Relaxed structures from a DFT study of the asymmetric 48.9° grain boundary (1 -4 0)/(-10 -2 7) (Σ51) in L12 Al3Lu

They can include metastable forms and reference structures, such as a clean host or a free molecule. Learned potentials proposed many of the starting structures, and made any amorphous part.

A form of the boundary (270 Al and 90 Lu atoms), relaxed in r2SCAN:
360
Lattice="12.4798 0 -0.0075 0 17.1518 0.0137 2.2407 8.042 31.0794" pbc="T T T"
Al 6.24 0 0
Al 4.151 8.58 0.018
Al 2.052 17.15 0.067
Lu 4.116 2.019 0.528
Lu 8.342 1.997 0.472
Lu 12.467 2.006 0.491
Al 2.079 10.609 0.541
Al 6.242 10.588 0.511
Al 10.422 10.602 0.508
Al 10.403 4.006 0.947
Al 6.229 4.02 0.968
Al 8.362 12.624 1.003
Al 12.5 12.628 1.049
Al 2.052 4.005 1.066
Al 4.15 12.647 1.08
Lu 8.317 6.01 1.445
Lu 4.129 6.027 1.504
Lu 12.487 6.018 1.489
Al 6.252 14.592 1.476
Al 10.452 14.638 1.528
Al 2.078 14.634 1.578
Al 2.076 8.065 1.987
Al 6.218 8.061 2.027
Al 10.419 8.054 2.009
Al 8.432 16.658 1.995
Al 4.093 16.69 2.057
Al 12.454 16.715 2.156
Al 6.213 1.554 2.526
Lu 8.33 10.111 2.489
Lu 12.507 10.092 2.543
Al 10.446 1.485 2.617
Lu 4.138 10.084 2.552
Al 1.995 1.532 2.681
Al 8.366 3.476 2.992
Al 6.242 12.123 2.961
Al 12.475 3.415 3.145
Al 4.103 3.528 3.115
Al 2.086 12.119 3.097
Al 10.444 12.096 3.058
Al 10.416 5.418 3.4
Al 6.215 5.437 3.454
Lu 8.44 14.111 3.523
Al 2.083 5.523 3.621
Lu 12.46 14.132 3.628
Al 6.303 16.208 3.606
Lu 4.179 14.212 3.675
Al 8.283 7.592 3.874
Al 2.016 16.232 3.93
Al 4.029 7.517 4.039
Al 12.615 7.565 4.002
Al 10.547 16.266 4.233
Al 6.241 9.67 4.55
Al 2.074 9.532 4.637
Al 10.406 9.691 4.575
Lu 8.248 18.096 4.561
Lu 4.152 18.124 4.722
Al 6.251 3.061 4.885
Al 10.416 2.914 5.098
Al 2.095 3.188 5.053
Al 8.369 11.517 5.083
Al 4.151 11.603 5.118
Al 12.449 11.593 5.194
Al 6.365 13.374 5.336
Al 10.412 7.218 5.37
Lu 8.394 5.107 5.455
Al 6.208 7.136 5.468
Lu 12.329 5.086 5.584
Al 2.02 13.504 5.586
Lu 12.869 18.143 5.732
Al 10.523 13.58 5.835
Lu 4.294 4.994 5.87
Al 8.498 15.587 5.958
Al 2.047 6.973 6.09
Al 5.767 15.897 6.078
Al 2.635 16.048 6.528
Lu 8.231 8.784 6.65
Lu 4.196 8.949 6.666
Lu 12.455 8.943 6.723
Al 7.939 2.63 6.875
Al 10.161 17.675 6.895
Al 2.017 11.14 6.951
Al 12.343 15.41 7.025
Al 10.314 10.985 7.142
Al 6.149 11.173 7.085
Al 5.27 2.139 7.333
Lu 4.45 13.729 7.377
Lu 8.14 13.21 7.527
Al 10.298 6.17 7.601
Al 0.79 3.41 7.715
Al 2.641 18.627 7.92
Al 6.079 6.824 7.987
Lu 7.416 17.191 8.057
Lu 10.33 3.228 8.348
Al 7.982 5.017 8.315
Al 1.748 13.474 8.292
Al 3.406 6.44 8.436
Al 9.768 15.421 8.367
Al 4.566 16.624 8.612
Al 8.255 10.55 8.823
Al 3.861 11.366 8.786
Al 5.257 4.453 8.917
Al 10.499 8.48 8.874
Lu 11.445 13.126 8.923
Al 12.285 18.164 8.868
Lu 12.903 6.134 9.056
Al 5.914 9.337 9.153
Al 6.468 14.755 9.411
Al 7.428 2.544 9.548
Al 0.985 11.008 9.454
Lu 1.823 16.111 9.497
Al 2.563 4.013 9.659
Al 8.081 7.611 9.668
Al 9.551 17.772 9.884
Lu 3.083 8.968 9.984
Al 10.13 5.593 10.22
Al 8.899 12.557 10.194
Al 3.845 14.069 10.17
Lu 4.594 19.116 10.275
Al 10.781 10.63 10.437
Al 11.569 15.665 10.445
Al 12.278 3.569 10.528
Lu 6.052 12.096 10.537
Al 5.232 7.036 10.577
Al 12.791 8.584 10.744
Al 6.667 17.172 10.823
Al 1.079 13.61 10.991
Al 1.837 18.653 11.044
Lu 7.326 5.049 11.072
Lu 8.763 15.171 11.221
Al 2.46 6.506 11.275
Al 9.499 3.071 11.425
Al 8.036 10.057 11.351
Al 3.198 11.541 11.477
Al 3.888 16.604 11.601
Al 4.55 4.519 11.799
Lu 10.112 8.081 11.789
Al 10.875 13.157 11.886
Lu 11.569 18.189 11.907
Al 5.243 9.568 12.013
Al 12.219 6.066 12.1
Al 5.973 14.604 12.17
Al 6.649 19.681 12.339
Lu 12.902 11.08 12.376
Al 1.139 16.149 12.447
Lu 1.81 4.027 12.633
Al 7.326 7.566 12.557
Al 8.024 12.626 12.746
Al 8.776 17.682 12.779
Al 2.484 9.053 12.854
Al 9.429 5.55 13.038
Lu 3.181 14.092 12.992
Al 3.876 19.154 13.144
Al 10.114 10.618 13.239
Al 10.837 15.665 13.3
Lu 4.552 7.036 13.38
Al 11.524 3.545 13.465
Al 5.282 12.098 13.482
Lu 5.98 17.158 13.644
Al 12.209 8.573 13.723
Al 6.636 5.03 13.891
Al 12.908 13.628 13.86
Al 1.126 18.666 13.976
Lu 7.319 10.076 14.092
Al 8.068 15.146 14.133
Al 1.793 6.54 14.202
Lu 8.754 20.191 14.326
Al 2.502 11.579 14.359
Al 3.194 16.651 14.473
Al 9.421 8.08 14.595
Al 3.866 4.523 14.704
Lu 10.133 13.133 14.722
Al 10.841 18.175 14.811
Al 4.552 9.563 14.878
Lu 11.511 6.053 15.032
Al 5.279 14.617 14.991
Al 12.2 11.096 15.233
Al 5.969 19.672 15.183
Lu 12.908 16.154 15.344
Al 6.63 7.554 15.421
Al 13.591 4.033 15.53
Al 7.351 12.609 15.537
Lu 1.794 9.065 15.731
Al 8.072 17.665 15.654
Al 2.502 14.122 15.841
Al 8.733 5.547 15.892
Lu 3.191 19.166 16.042
Al 9.423 10.602 16.084
Al 10.15 15.656 16.196
Al 3.861 7.043 16.263
Lu 4.569 12.085 16.352
Al 10.835 20.695 16.371
Al 5.281 17.139 16.479
Al 11.508 8.568 16.601
Lu 5.948 5.027 16.748
Al 12.2 13.64 16.715
Al 6.634 10.073 16.941
Al 12.908 18.678 16.873
Lu 7.383 15.143 16.982
Al 13.576 6.553 17.099
Al 1.794 11.59 17.214
Al 8.066 20.189 17.183
Lu 8.722 8.061 17.431
Al 2.493 16.646 17.351
Al 9.42 13.12 17.592
Al 3.178 21.674 17.609
Lu 10.149 18.182 17.695
Al 3.865 9.553 17.774
Al 4.588 14.6 17.836
Al 10.826 6.064 17.931
Al 5.273 19.668 18.037
Lu 11.521 11.127 18.082
Al 12.218 16.166 18.221
Al 5.926 7.537 18.296
Al 6.677 12.592 18.329
Lu 12.892 21.192 18.441
Al 7.376 17.652 18.518
Al 13.563 9.07 18.628
Al 8.053 5.538 18.735
Lu 1.8 14.138 18.699
Al 8.729 10.615 18.905
Al 2.483 19.153 18.974
Al 9.459 15.65 19.062
Lu 3.133 7.03 19.167
Al 3.827 12.061 19.189
Lu 4.59 17.137 19.285
Al 10.152 20.7 19.276
Al 10.814 8.615 19.474
Al 11.504 13.678 19.597
Al 5.203 22.147 19.65
Al 6.666 15.162 19.724
Al 12.242 18.712 19.799
Lu 5.939 10.047 19.853
Al 12.865 6.566 20.03
Lu 7.375 20.17 20.002
Al 13.622 11.609 20.083
Al 8.034 8.047 20.251
Al 1.911 16.635 20.33
Lu 8.65 13.122 20.537
Al 9.47 18.182 20.497
Al 2.424 21.649 20.546
Al 3.132 9.554 20.63
Al 3.921 14.588 20.638
Lu 10.107 6.102 20.799
Al 10.856 11.149 20.904
Al 5.803 12.662 20.881
Al 4.572 19.626 20.854
Lu 11.619 16.25 21.091
Al 5.151 7.447 21.19
Al 6.621 17.608 21.406
Al 12.138 21.205 21.416
Al 7.274 22.675 21.526
Lu 12.879 9.107 21.577
Al 13.717 14.211 21.62
Al 8.234 10.464 21.664
Al 8.788 15.881 21.921
Lu 1.799 19.085 22.018
Al 2.417 7.055 22.206
Lu 3.257 12.092 22.152
Al 4.203 16.739 22.2
Al 9.444 20.766 22.158
Al 10.841 13.852 22.288
Al 6.447 14.669 22.251
Al 10.135 8.594 22.462
Al 11.296 18.779 22.638
Al 4.934 9.798 22.707
Lu 4.372 21.991 22.726
Al 12.954 11.745 22.782
Al 6.719 20.201 22.759
Lu 7.286 8.028 23.017
Al 8.623 18.395 23.087
Al 12.061 6.592 23.154
Al 13.912 21.809 23.359
Lu 6.562 12.008 23.547
Al 4.403 19.049 23.473
Lu 10.252 11.49 23.697
Al 9.432 23.08 23.741
Al 4.388 14.234 23.933
Al 2.358 9.808 24.049
Al 8.552 14.046 23.989
Al 12.685 14.079 24.124
Al 4.54 7.544 24.18
Al 6.763 22.588 24.199
Lu 2.247 16.275 24.352
Lu 10.506 16.269 24.408
Lu 6.471 16.434 24.425
Al 12.067 9.171 24.547
Al 8.935 9.321 24.996
Al 12.655 18.246 24.984
Al 6.204 9.632 25.117
Al 4.178 11.639 25.239
Lu 10.408 20.224 25.205
Lu 1.833 7.076 25.342
Al 12.682 11.715 25.488
Lu 2.373 20.133 25.49
Al 8.494 18.083 25.607
Lu 6.308 20.111 25.62
Al 8.337 11.845 25.739
Al 4.289 18 25.704
Al 2.253 13.625 25.88
Al 10.551 13.615 25.956
Al 6.333 13.702 25.992
Al 12.607 22.031 26.021
Al 4.286 22.304 25.976
Al 8.45 22.158 26.189
Lu 10.549 7.095 26.352
Al 12.627 15.686 26.438
Lu 6.454 7.123 26.514
Al 4.296 15.528 26.499
Al 8.461 15.549 26.525
Al 4.155 8.953 26.842
Al 10.673 17.701 27.035
Al 12.686 8.986 27.144
Al 2.087 17.653 27.073
Al 6.418 17.627 27.201
Lu 10.523 11.006 27.399
Lu 2.242 11.086 27.446
Al 8.398 9.011 27.468
Al 12.619 19.696 27.454
Lu 6.262 11.108 27.552
Al 8.487 19.781 27.62
Al 4.285 19.8 27.675
Al 2.227 21.803 27.93
Al 4.258 13.123 28.016
Al 12.616 13.099 27.978
Al 10.599 21.691 27.959
Al 8.46 13.096 28.114
Al 6.336 21.742 28.082
Al 12.707 23.686 28.393
Lu 2.195 15.127 28.531
Lu 10.564 15.135 28.522
Al 4.256 23.734 28.458
Al 8.489 23.665 28.548
Lu 6.372 15.108 28.586
Al 2.247 8.503 28.918
Al 10.609 8.528 29.018
Al 8.484 17.157 29.048
Al 6.27 8.561 29.08
Al 4.283 17.165 29.065
Al 12.626 17.154 29.087
Al 4.25 10.581 29.546
Al 12.624 10.585 29.497
Al 8.45 10.627 29.598
Lu 2.215 19.2 29.585
Lu 6.384 19.209 29.63
Lu 10.573 19.192 29.57
Al 2.202 12.591 30.025
Al 10.552 12.572 29.994
Al 12.65 21.214 30.008
Al 6.34 12.595 30.071
Al 4.299 21.212 30.127
Al 8.473 21.198 30.106
Al 12.623 14.61 30.533
Lu 10.586 23.199 30.546
Al 4.28 14.616 30.567
Al 8.46 14.63 30.563
Lu 2.235 23.213 30.583
Lu 6.36 23.222 30.602
Al 12.65 8.068 31.008
Al 2.241 16.618 31.079
Al 10.55 16.638 31.057
